Relaxed structures from a DFT study of these cases:
- bulk tetragonal (P4mm) KNbO3; stress-free
- bulk rock-salt TiC; stress-free
- a shorted capacitor of tetragonal (P4mm) KNbO3 (001) between TiC(001) electrodes; 17 cation planes thick, ending in KO, rock-salt TiC strained to fit the film, abrupt single-domain model

They can include metastable forms, forms that only their symmetry keeps from distorting, and reference structures, such as a clean host or a free molecule. Many lattices were held, and may come from another functional. Learned potentials proposed many of the starting structures, and made any amorphous part.

A periodic stack of film and electrode (10 C, 9 K, 8 Nb, 25 O and 10 Ti atoms), relaxed in r2SCAN+rVV10 with its third lattice vector free:
62
Lattice="3.9696 0 0 0 3.9696 0 0 0 46.9009" pbc="T T T"
K 0 0 0.151
O 1.985 0 1.994
O 0 1.985 1.994
Nb 1.985 1.985 2.052
K 0 0 4.035
O 1.985 1.985 3.981
O 1.985 0 5.992
O 0 1.985 5.992
Nb 1.985 1.985 6.069
K 0 0 8.035
O 1.985 1.985 7.994
O 1.985 0 10.005
O 0 1.985 10.005
Nb 1.985 1.985 10.082
K 0 0 12.046
O 1.985 1.985 12.007
O 1.985 0 14.016
O 0 1.985 14.016
Nb 1.985 1.985 14.092
O 1.985 1.985 16.017
K 0 0 16.056
O 1.985 0 18.024
O 0 1.985 18.024
Nb 1.985 1.985 18.097
O 1.985 1.985 20.025
K 0 0 20.063
O 1.985 0 22.032
O 0 1.985 22.032
Nb 1.985 1.985 22.096
O 1.985 1.985 24.034
K 0 0 24.065
O 1.985 0 26.04
O 0 1.985 26.04
Nb 1.985 1.985 26.088
O 1.985 1.985 28.043
K 0 0 28.053
O 1.985 0 30.04
O 0 1.985 30.04
Nb 1.985 1.985 30.077
K 0 0 31.922
O 1.985 1.985 32.059
Ti 1.985 1.985 33.987
C 1.985 0 34.561
C 0 1.985 34.561
Ti 0 0 35.004
C 0 0 37.072
Ti 1.985 0 37.252
Ti 0 1.985 37.252
C 1.985 1.985 37.274
Ti 0 0 39.466
C 1.985 0 39.464
C 0 1.985 39.464
Ti 1.985 1.985 39.466
Ti 1.985 0 41.682
Ti 0 1.985 41.682
C 1.985 1.985 41.653
C 0 0 41.861
Ti 0 0 43.933
C 1.985 0 44.386
C 0 1.985 44.386
Ti 1.985 1.985 45.01
O 1.985 1.985 46.869
